Relaxed structures from a DFT study of a Si vacancy near the interface of Si3N4 on Si(001)

They can include metastable forms and reference structures, such as a clean host or a free molecule. Learned potentials proposed many of the starting structures, and made any amorphous part.

A periodic cell (H18N72Si162, charge +3, net moment 1 μB), relaxed in r2SCAN:
252
Lattice="11.5491 0 0 0 11.5491 0 0.5542 0.4135 28.1478" pbc="T T T"
N 6.875 3.532 0.033
Si 6.566 8.952 0.021
N 11.422 5.014 0.119
N 6.581 10.643 0.136
H 0.078 6.001 0.226
N 4.044 3.928 0.468
N 4.166 0.222 0.58
Si 9.746 0.444 0.797
Si 9.723 8.466 0.945
Si 9.93 4.55 0.967
Si 2.489 3.442 1.134
Si 5.645 3.794 1.207
Si 2.559 11.515 1.235
Si 2.819 7.716 1.316
Si 5.654 11.408 1.41
Si 5.217 7.834 1.53
Si 9.972 2.365 2.242
Si 2.131 5.655 2.334
Si 9.773 6.391 2.39
Si 5.886 5.808 2.495
Si 9.655 10.153 2.526
Si 5.998 1.914 2.575
Si 2.173 9.623 2.575
Si 2.277 1.801 2.711
Si 5.715 9.664 2.928
Si 8.034 2.149 3.731
Si 0.198 6.043 3.698
Si 0.22 2.138 3.801
Si 7.869 6.045 3.766
Si 0.124 9.868 3.786
Si 3.971 5.764 3.876
Si 7.814 9.848 3.964
Si 4.156 1.92 4.055
Si 3.841 9.731 4.221
Si 0.189 4.114 5.123
Si 7.948 4.081 5.114
Si 0.169 0.216 5.207
Si 7.897 0.266 5.239
Si 0.177 7.9 5.165
Si 4.054 3.924 5.289
Si 3.948 7.683 5.307
Si 7.859 7.868 5.252
Si 4.008 0.113 5.498
Si 9.837 4.045 6.525
Si 9.812 0.174 6.606
Si 2.095 4.007 6.582
Si 6.019 3.998 6.558
Si 2.054 7.831 6.648
Si 5.902 7.852 6.61
Si 9.813 7.862 6.563
Si 2.018 0.192 6.691
Si 6.01 0.179 6.688
Si 9.814 2.14 7.925
Si 6.124 5.922 7.878
Si 9.829 5.944 7.917
Si 2.032 2.136 7.993
Si 5.984 2.133 7.99
Si 1.997 5.904 7.958
Si 2.06 9.765 7.985
Si 5.981 9.759 7.988
Si 9.808 9.771 7.961
Si 7.914 2.144 9.321
Si 4.007 2.198 9.274
Si 4.016 9.748 9.292
Si 7.89 9.739 9.348
Si 11.683 2.147 9.356
Si 7.912 5.944 9.362
Si 11.714 5.929 9.388
Si 11.711 9.745 9.36
Si 4.014 0.197 10.601
Si 7.895 0.182 10.607
Si 11.709 0.176 10.63
Si 7.888 4.046 10.728
Si 3.982 4.119 10.672
Si 11.698 4.046 10.758
Si 7.885 7.833 10.754
Si 11.713 7.832 10.761
Si 4.007 7.886 10.77
Si 2.1 0.211 11.949
Si 5.947 0.226 11.911
Si 5.906 4.131 12.02
Si 9.796 11.671 11.974
Si 2.101 4.125 12.086
Si 9.791 4.073 12.115
Si 2.098 7.806 12.137
Si 5.931 7.788 12.105
Si 9.796 7.783 12.132
Si 2.158 2.116 13.333
Si 5.854 2.138 13.289
Si 9.801 2.057 13.272
Si 2.08 9.867 13.325
Si 5.958 9.872 13.261
Si 9.794 9.765 13.36
Si 2.134 5.932 13.632
Si 5.877 5.908 13.587
Si 9.799 5.919 13.609
Si 7.835 2.037 14.516
Si 11.733 2.041 14.583
Si 4.044 10.016 14.575
Si 7.852 9.728 14.669
Si 11.708 9.773 14.715
Si 4.019 2.213 14.79
Si 7.811 5.845 14.935
Si 11.754 5.928 15.006
Si 4.022 5.924 15.138
Si 7.836 11.723 15.898
Si 4.121 8.22 15.979
Si 11.648 11.735 16.002
Si 4.013 0.288 16.111
Si 7.865 3.743 16.079
Si 11.722 3.795 16.099
Si 7.771 7.868 16.148
Si 11.839 7.984 16.252
Si 3.998 3.813 16.59
H 9.602 9.796 17.108
Si 9.679 0.678 17.267
Si 9.799 3.156 17.279
Si 9.74 8.312 17.31
Si 2.362 8.684 17.405
Si 6.027 11.706 17.392
Si 1.993 11.793 17.404
Si 5.908 8.531 17.472
Si 6.176 3.22 17.651
Si 1.811 3.313 17.739
N 6.074 10.137 18.17
N 2.104 10.253 18.252
N 6.285 1.552 18.448
N 1.629 1.643 18.472
N 2.771 7.435 18.545
N 5.656 7.375 18.735
H 6.392 6.679 18.819
N 9.812 3.995 18.863
N 6.656 4.337 18.94
N 1.342 4.528 18.936
H 11.587 7.18 18.895
H 6.769 10.102 18.927
N 4.023 5.097 19.43
Si 4.181 6.831 19.41
N 11.129 9.893 19.429
Si 9.922 11.154 19.399
Si 1.354 7.331 19.544
Si 9.819 8.717 19.618
Si 8.233 4.068 19.668
Si 11.337 4.249 19.758
Si 1.24 10.152 19.796
Si 0.786 1.371 20.051
N 8.746 10.081 20.12
N 10.668 0.885 20.192
Si 6.427 1.685 20.221
Si 5.376 4.302 20.19
Si 2.478 4.891 20.268
H 10.046 1.663 20.388
N 1.634 8.734 20.547
N 7.837 2.617 20.606
N 5.114 2.703 20.693
N 0.517 2.928 20.657
N 1.752 6.333 20.818
N 1.589 11.538 20.807
H 4.007 10.247 20.873
N 9.299 7.762 20.981
N 8.401 5.047 21.08
H 6.116 8.633 21.075
N 4.165 7.174 21.181
N 10.959 5.067 21.265
N 6.001 0.56 21.504
Si 2.587 7.728 21.528
H 6.527 5.795 21.602
Si 8.347 9.215 21.6
N 5.79 5.103 21.665
Si 9.602 6.15 21.676
N 6.624 9.216 21.74
N 3.101 4.375 21.815
N 3.992 10.395 21.884
Si 11.257 3.487 22.045
Si 8.308 3.588 21.989
Si 4.891 1.795 22.152
Si 4.294 5.706 22.215
Si 2.66 11.475 22.23
Si 5.704 10.571 22.29
N 3.177 1.576 22.361
N 9.792 2.773 22.378
H 11.603 8.765 22.481
Si 2.511 3.107 22.837
H 11.04 11.561 22.802
N 11.315 7.971 23.043
N 2.421 8.076 23.115
N 0.826 3.041 23.221
N 8.972 9.54 23.229
N 9.293 6.418 23.411
N 8 3.809 23.704
N 5.448 2.034 23.814
Si 9.825 8.082 23.82
N 2.105 10.838 23.808
N 10.9 11.523 23.811
N 8.229 0.942 23.855
Si 9.111 2.413 23.899
N 4.223 5.946 23.92
Si 1.111 7.426 23.926
N 6.057 10.825 24.003
N 1.362 5.783 24.09
Si 9.236 11.08 24.168
H 4.441 7.92 24.252
Si 2.676 9.245 24.313
Si 6.596 0.883 24.437
N 3.085 3.525 24.38
H 0.591 5.269 24.503
Si 8.393 5.331 24.467
Si 2.829 5.2 24.744
N 4.306 8.822 24.701
Si 11.987 2.738 24.842
Si 0.807 11.535 24.77
N 7.047 6.304 24.889
Si 5.5 5.638 25.017
N 10.276 2.507 25.079
Si 4.474 2.795 25.064
N 1.414 8.427 25.325
Si 5.562 9.772 25.282
N 1.295 1.48 25.539
N 10.106 8.389 25.552
N 5.248 4.135 25.795
N 11.947 4.077 25.914
N 8.826 10.837 25.855
N 9.118 4.897 26.009
N 11.897 10.706 26.148
N 6.593 1.008 26.192
Si 10.304 3.73 26.241
Si 11.67 9.025 26.247
N 3.935 1.728 26.317
N 6.996 8.841 26.29
Si 8.832 9.222 26.343
Si 6.773 7.074 26.443
N 2.818 5.332 26.491
N 4.776 10.572 26.542
N 5.198 6.517 26.578
Si 2.315 1.712 26.931
Si 5.05 0.634 26.996
H 4.032 10.044 26.979
Si 8.016 11.929 27.019
Si 4.448 5.059 27.066
Si 1.426 4.567 27.159
H 10.226 3.28 27.638
Si 8.583 5.092 27.667
N 7.787 6.586 27.704
Si 12.028 11.048 27.818
N 9.06 1.299 27.923
N 2.061 3.171 27.945
H 2.979 8.312 28.038
N 11.621 9.233 28.031
N 2.044 11.88 28.003
H 7.747 2.975 28.099
H 8.394 7.314 28.07
N 8.854 9.004 28.062

A periodic cell (H18N72Si162, net moment 2 μB), relaxed in r2SCAN:
252
Lattice="11.5491 0 0 0 11.5491 0 0.5542 0.4135 28.1478" pbc="T T T"
N 6.874 3.512 0.038
N 11.411 5.009 0.111
Si 6.572 8.929 0.055
N 6.56 10.617 0.135
H 0.117 5.973 0.292
N 4.049 3.917 0.474
N 4.166 0.204 0.586
Si 9.73 0.426 0.831
Si 9.932 4.538 0.997
Si 9.732 8.443 0.982
Si 2.493 3.44 1.159
Si 5.653 3.777 1.225
Si 2.83 7.696 1.346
Si 2.558 11.498 1.252
Si 5.653 11.39 1.428
Si 5.226 7.806 1.56
Si 9.986 2.345 2.244
Si 2.144 5.637 2.368
Si 9.789 6.367 2.401
Si 5.901 5.781 2.527
Si 9.66 10.152 2.526
Si 6.007 1.893 2.591
Si 2.182 9.608 2.594
Si 2.285 1.784 2.721
Si 5.726 9.647 2.949
Si 8.05 2.13 3.745
Si 0.208 6.023 3.732
Si 0.227 2.12 3.818
Si 7.89 6.019 3.793
Si 0.137 9.822 3.818
Si 3.986 5.735 3.913
Si 7.834 9.797 3.981
Si 4.163 1.899 4.074
Si 3.851 9.691 4.248
Si 7.953 4.049 5.137
Si 0.22 4.084 5.149
Si 0.183 0.185 5.215
Si 7.912 0.229 5.238
Si 0.237 7.855 5.221
Si 4.074 3.892 5.33
Si 7.864 7.836 5.287
Si 3.973 7.654 5.357
Si 4.018 0.086 5.51
Si 9.855 4.038 6.534
Si 9.824 0.157 6.618
Si 2.106 3.99 6.616
Si 6.049 3.999 6.586
Si 9.841 7.837 6.572
Si 2.029 0.141 6.712
Si 6.027 0.135 6.693
Si 2.107 7.717 6.741
Si 5.935 7.774 6.66
Si 9.822 2.134 7.932
Si 9.884 5.934 7.944
Si 2.045 2.102 8.006
Si 5.997 2.103 7.979
Si 6.002 5.859 8.045
Si 2.086 9.705 8.004
Si 5.978 9.714 7.999
Si 9.82 9.749 7.968
Si 2.23 5.775 8.166
Si 4.027 2.055 9.251
Si 7.914 2.151 9.325
Si 7.965 5.951 9.31
Si 4.027 9.69 9.33
Si 11.691 2.135 9.368
Si 0.22 5.907 9.365
Si 7.895 9.733 9.354
Si 11.725 9.723 9.372
Si 4.231 5.663 9.641
Si 7.882 0.187 10.606
Si 11.707 0.162 10.636
Si 4.009 11.684 10.591
Si 7.821 4.086 10.705
Si 4.045 7.761 10.747
Si 11.687 4.05 10.761
Si 7.883 7.819 10.75
Si 11.742 7.8 10.768
Si 5.674 4.285 11.76
Si 5.929 0.271 11.912
Si 2.096 0.207 11.956
Si 9.784 11.676 11.972
Si 2.046 4.114 12.142
Si 9.745 4.077 12.095
Si 2.129 7.829 12.144
Si 9.801 7.789 12.118
Si 5.934 7.891 12.126
Si 5.758 2.285 13.146
Si 2.123 2.118 13.335
Si 9.762 2.072 13.264
Si 2.066 9.865 13.335
Si 5.971 9.933 13.285
Si 9.786 9.768 13.359
Si 5.83 5.94 13.504
Si 2.105 5.947 13.63
Si 9.777 5.924 13.596
Si 7.75 2.106 14.438
Si 11.694 2.043 14.582
Si 4.036 10.045 14.573
Si 7.848 9.775 14.676
Si 11.696 9.792 14.718
Si 4 2.234 14.759
Si 7.764 5.856 14.885
Si 11.726 5.945 15.008
Si 4.008 5.948 15.108
Si 7.793 0.24 15.862
Si 4.1 8.24 15.97
Si 11.617 11.744 16.016
Si 3.997 0.316 16.105
Si 7.839 3.767 16.056
Si 11.705 3.805 16.093
Si 7.734 7.883 16.122
Si 11.81 7.999 16.259
Si 3.982 3.829 16.561
H 9.553 9.798 17.136
Si 9.637 0.706 17.25
Si 9.778 3.174 17.263
Si 9.703 8.31 17.302
Si 1.976 0.258 17.389
Si 2.341 8.694 17.396
Si 6.007 11.728 17.371
Si 5.886 8.55 17.458
Si 6.158 3.238 17.638
Si 1.801 3.325 17.727
N 6.067 10.158 18.159
N 2.101 10.267 18.254
N 6.268 1.568 18.449
N 1.626 1.656 18.476
N 2.759 7.447 18.549
N 5.642 7.401 18.741
H 6.384 6.712 18.827
N 9.796 4.007 18.863
N 6.644 4.347 18.945
N 1.331 4.537 18.94
H 11.568 7.187 18.903
H 6.802 10.124 18.877
N 4.013 5.11 19.438
Si 4.17 6.845 19.408
N 11.116 9.899 19.416
Si 9.905 11.162 19.374
Si 1.341 7.341 19.54
Si 9.809 8.718 19.61
Si 8.221 4.074 19.668
Si 11.325 4.252 19.755
Si 1.229 10.161 19.785
Si 0.778 1.375 20.038
N 8.741 10.083 20.124
N 10.66 0.884 20.176
Si 6.413 1.693 20.211
Si 5.367 4.312 20.19
Si 2.465 4.903 20.266
H 10.041 1.667 20.356
N 1.616 8.744 20.55
N 7.826 2.622 20.606
N 5.108 2.714 20.705
N 0.502 2.929 20.654
N 1.737 6.343 20.819
N 1.577 11.543 20.809
H 4.005 10.26 20.869
N 9.296 7.764 20.987
H 6.134 8.678 21.028
N 8.392 5.048 21.087
N 4.15 7.183 21.185
N 10.95 5.066 21.269
N 5.994 0.565 21.502
Si 2.571 7.737 21.527
H 6.516 5.803 21.61
Si 8.35 9.22 21.603
N 5.778 5.114 21.668
Si 9.595 6.151 21.683
N 6.623 9.221 21.739
N 3.087 4.384 21.816
N 3.988 10.4 21.882
Si 11.251 3.484 22.044
Si 8.305 3.584 21.99
Si 4.89 1.797 22.158
Si 4.281 5.714 22.217
Si 2.651 11.478 22.228
Si 5.702 10.575 22.292
N 3.174 1.578 22.361
N 9.788 2.765 22.376
H 11.597 8.757 22.49
Si 2.508 3.11 22.836
H 11.035 11.546 22.812
N 11.311 7.965 23.053
N 2.412 8.078 23.117
N 0.824 3.038 23.218
N 8.969 9.535 23.236
N 9.289 6.413 23.419
N 7.999 3.801 23.705
N 5.445 2.024 23.822
Si 9.821 8.078 23.834
N 2.102 10.837 23.808
N 10.898 11.512 23.822
N 8.229 0.935 23.864
Si 9.111 2.406 23.901
N 4.22 5.944 23.925
Si 1.109 7.425 23.938
N 6.057 10.818 24.005
N 1.36 5.783 24.104
H 4.441 7.915 24.243
Si 9.233 11.072 24.187
Si 2.675 9.245 24.318
N 3.086 3.522 24.379
Si 6.595 0.875 24.453
H 0.597 5.271 24.537
Si 8.395 5.318 24.48
N 4.308 8.817 24.693
Si 11.993 2.735 24.844
Si 2.829 5.196 24.756
Si 0.805 11.531 24.785
N 7.046 6.29 24.893
Si 5.497 5.631 25.025
N 10.284 2.504 25.069
Si 4.469 2.785 25.074
N 1.414 8.429 25.331
Si 5.565 9.761 25.289
N 1.3 1.477 25.542
N 10.105 8.386 25.56
N 5.243 4.128 25.796
N 11.953 4.07 25.916
N 8.817 10.824 25.865
N 9.12 4.876 26.014
N 6.59 0.997 26.2
N 11.896 10.704 26.159
N 3.934 1.719 26.323
Si 10.309 3.712 26.252
N 6.994 8.825 26.292
Si 11.673 9.025 26.269
Si 8.829 9.211 26.365
N 2.82 5.322 26.498
Si 6.776 7.061 26.453
N 4.758 10.569 26.526
N 5.199 6.507 26.58
Si 5.047 0.622 27.011
Si 2.315 1.701 26.951
H 4.048 10.025 27
Si 8.012 11.92 27.048
Si 4.45 5.048 27.081
Si 1.424 4.558 27.173
H 10.242 3.232 27.63
Si 8.594 5.068 27.688
N 7.798 6.566 27.698
Si 12.01 11.055 27.84
N 9.05 1.292 27.933
N 2.066 3.164 27.951
N 11.616 9.226 28.037
N 2.048 11.866 28.007
H 7.77 2.958 28.136
H 8.393 7.294 28.084
H 2.997 8.288 28.064
N 8.856 8.985 28.076

A periodic cell (H18N72Si162, charge -1, net moment 1 μB), relaxed in r2SCAN:
252
Lattice="11.5491 0 0 0 11.5491 0 0.5542 0.4135 28.1478" pbc="T T T"
N 6.864 3.506 0.039
N 11.399 5 0.11
Si 6.566 8.921 0.063
N 6.55 10.609 0.135
H 0.121 5.953 0.32
N 4.043 3.91 0.475
N 4.156 0.193 0.584
Si 9.714 0.412 0.845
Si 9.922 4.525 1.002
Si 9.724 8.431 0.985
Si 2.485 3.436 1.165
Si 5.646 3.77 1.231
Si 2.549 11.49 1.258
Si 2.821 7.687 1.352
Si 5.642 11.382 1.433
Si 5.217 7.794 1.564
Si 9.969 2.331 2.257
Si 2.135 5.629 2.379
Si 9.773 6.353 2.408
Si 5.888 5.771 2.539
Si 9.638 10.132 2.539
Si 5.991 1.884 2.599
Si 2.173 9.598 2.604
Si 2.274 1.776 2.725
Si 5.71 9.636 2.953
Si 0.193 6.011 3.738
Si 0.213 2.107 3.825
Si 8.029 2.117 3.762
Si 7.874 6.004 3.808
Si 0.122 9.807 3.823
Si 3.974 5.721 3.929
Si 7.808 9.768 4.003
Si 4.148 1.891 4.087
Si 3.842 9.669 4.264
Si 0.173 0.168 5.221
Si 7.894 0.208 5.25
Si 7.922 4.037 5.158
Si 0.203 4.07 5.156
Si 0.216 7.844 5.228
Si 7.813 7.804 5.323
Si 4.055 3.88 5.352
Si 3.953 7.633 5.385
Si 4.008 11.62 5.518
Si 9.833 4.032 6.538
Si 9.813 0.145 6.622
Si 2.079 3.998 6.632
Si 6.021 3.997 6.626
Si 9.812 7.828 6.57
Si 2.02 0.124 6.722
Si 6.013 0.102 6.713
Si 5.889 7.682 6.737
Si 2.076 7.685 6.758
Si 9.816 2.124 7.932
Si 9.821 5.933 7.943
Si 2.033 2.094 8.003
Si 5.995 2.082 7.989
Si 2.078 9.68 8.01
Si 5.961 9.669 8.011
Si 9.808 9.737 7.972
Si 2.198 5.767 8.206
Si 5.852 5.771 8.192
Si 4.018 2.027 9.246
Si 7.919 2.143 9.336
Si 7.906 5.924 9.313
Si 11.708 5.907 9.342
Si 4.018 9.615 9.349
Si 11.683 2.148 9.371
Si 7.885 9.713 9.36
Si 11.716 9.72 9.374
Si 4.045 5.388 9.956
Si 7.889 0.172 10.606
Si 11.716 0.167 10.629
Si 4.014 11.643 10.581
Si 7.889 4.071 10.732
Si 11.708 4.069 10.766
Si 4.016 7.669 10.776
Si 7.87 7.796 10.753
Si 11.731 7.795 10.762
Si 2.248 4.271 11.841
Si 5.764 4.274 11.756
Si 2.111 0.252 11.946
Si 5.936 0.266 11.908
Si 9.797 11.679 11.971
Si 9.795 4.073 12.1
Si 9.796 7.785 12.115
Si 5.923 7.865 12.132
Si 2.113 7.863 12.156
Si 5.81 2.29 13.138
Si 2.191 2.268 13.189
Si 9.797 2.073 13.268
Si 2.069 9.907 13.326
Si 5.976 9.922 13.275
Si 9.794 9.767 13.354
Si 5.881 5.916 13.512
Si 2.117 5.937 13.569
Si 9.796 5.924 13.599
Si 7.783 2.096 14.439
Si 11.778 2.091 14.513
Si 4.043 10.052 14.565
Si 4.015 2.259 14.708
Si 7.856 9.775 14.67
Si 11.709 9.81 14.709
Si 7.792 5.864 14.902
Si 11.762 5.947 14.981
Si 4.018 5.947 15.066
Si 7.82 0.238 15.864
Si 11.667 0.236 15.967
Si 4.112 8.235 15.95
Si 4.009 0.343 16.072
Si 7.858 3.765 16.053
Si 11.723 3.814 16.075
Si 7.755 7.89 16.128
Si 11.836 8.003 16.237
Si 3.996 3.837 16.529
H 9.591 9.809 17.136
Si 9.681 0.712 17.223
Si 9.797 3.176 17.249
Si 9.729 8.318 17.29
Si 2 0.267 17.374
Si 5.893 8.556 17.445
Si 2.358 8.697 17.382
Si 6.017 11.74 17.351
Si 6.165 3.246 17.624
Si 1.817 3.333 17.711
N 6.058 10.169 18.145
N 2.12 10.274 18.242
N 6.27 1.573 18.443
N 1.642 1.662 18.468
N 2.775 7.454 18.546
N 5.654 7.416 18.744
H 6.395 6.725 18.823
N 9.812 4.007 18.857
N 6.654 4.352 18.939
N 1.344 4.54 18.935
H 11.582 7.196 18.898
H 6.795 10.136 18.86
N 4.026 5.118 19.44
Si 4.183 6.853 19.404
N 11.139 9.901 19.413
Si 9.932 11.166 19.354
Si 1.357 7.349 19.531
Si 9.83 8.721 19.597
Si 8.233 4.075 19.655
Si 11.338 4.255 19.747
Si 1.251 10.166 19.772
Si 0.793 1.38 20.026
N 8.761 10.088 20.108
N 10.677 0.883 20.176
Si 6.418 1.698 20.2
Si 5.38 4.318 20.185
H 10.056 1.668 20.342
Si 2.475 4.908 20.259
N 1.634 8.751 20.545
N 7.834 2.623 20.597
N 0.513 2.931 20.649
N 5.116 2.721 20.704
N 1.746 6.348 20.812
N 1.595 11.548 20.8
H 4.009 10.257 20.869
N 9.309 7.768 20.978
H 6.154 8.702 20.996
N 8.401 5.05 21.077
N 4.159 7.185 21.187
N 10.958 5.067 21.266
N 6 0.57 21.497
Si 2.58 7.738 21.524
H 6.519 5.811 21.61
Si 8.365 9.228 21.586
N 5.786 5.115 21.669
Si 9.602 6.153 21.675
N 6.637 9.231 21.722
N 3.089 4.386 21.813
N 3.996 10.402 21.881
Si 11.256 3.483 22.036
Si 8.311 3.586 21.979
Si 4.897 1.801 22.154
Si 4.286 5.713 22.214
Si 2.657 11.48 22.223
Si 5.711 10.579 22.285
N 3.181 1.58 22.359
N 9.792 2.766 22.369
H 11.598 8.746 22.476
Si 2.511 3.111 22.831
H 11.036 11.544 22.811
N 11.312 7.962 23.051
N 2.413 8.077 23.114
N 0.827 3.037 23.215
N 8.973 9.536 23.227
N 9.287 6.413 23.413
N 8.001 3.801 23.695
N 5.446 2.022 23.822
Si 9.82 8.079 23.828
N 2.103 10.838 23.805
N 10.898 11.51 23.821
N 8.229 0.935 23.863
Si 9.113 2.405 23.892
N 4.22 5.939 23.924
Si 1.111 7.425 23.935
N 6.061 10.814 24.001
N 1.361 5.782 24.105
H 4.441 7.913 24.237
Si 9.233 11.07 24.186
Si 2.675 9.246 24.315
N 3.085 3.519 24.376
Si 6.596 0.872 24.452
H 0.597 5.273 24.542
Si 8.394 5.316 24.475
N 4.309 8.814 24.687
Si 11.994 2.735 24.84
Si 2.828 5.192 24.757
Si 0.805 11.528 24.785
N 7.043 6.284 24.89
Si 5.495 5.625 25.025
N 10.285 2.502 25.061
Si 4.466 2.78 25.074
N 1.412 8.43 25.327
Si 5.566 9.758 25.285
N 1.299 1.475 25.541
N 10.102 8.385 25.555
N 5.24 4.122 25.797
N 11.95 4.068 25.914
N 8.811 10.819 25.862
N 9.114 4.868 26.01
N 6.586 0.99 26.2
Si 10.306 3.706 26.248
N 11.893 10.703 26.161
N 3.93 1.714 26.323
N 6.989 8.82 26.287
Si 11.668 9.023 26.268
Si 8.823 9.206 26.364
N 2.817 5.316 26.499
Si 6.773 7.057 26.451
N 4.751 10.565 26.518
N 5.197 6.5 26.579
Si 5.042 0.615 27.012
Si 2.31 1.696 26.954
H 4.049 10.018 26.997
Si 4.447 5.041 27.084
Si 8.007 11.912 27.05
Si 1.419 4.553 27.176
H 10.237 3.219 27.623
Si 8.589 5.058 27.688
N 7.797 6.559 27.692
Si 12.001 11.05 27.846
N 9.047 1.282 27.932
N 2.062 3.158 27.951
N 11.606 9.22 28.035
N 2.041 11.859 28.008
H 7.761 2.952 28.14
H 8.388 7.287 28.084
H 2.988 8.282 28.069
N 8.85 8.979 28.074
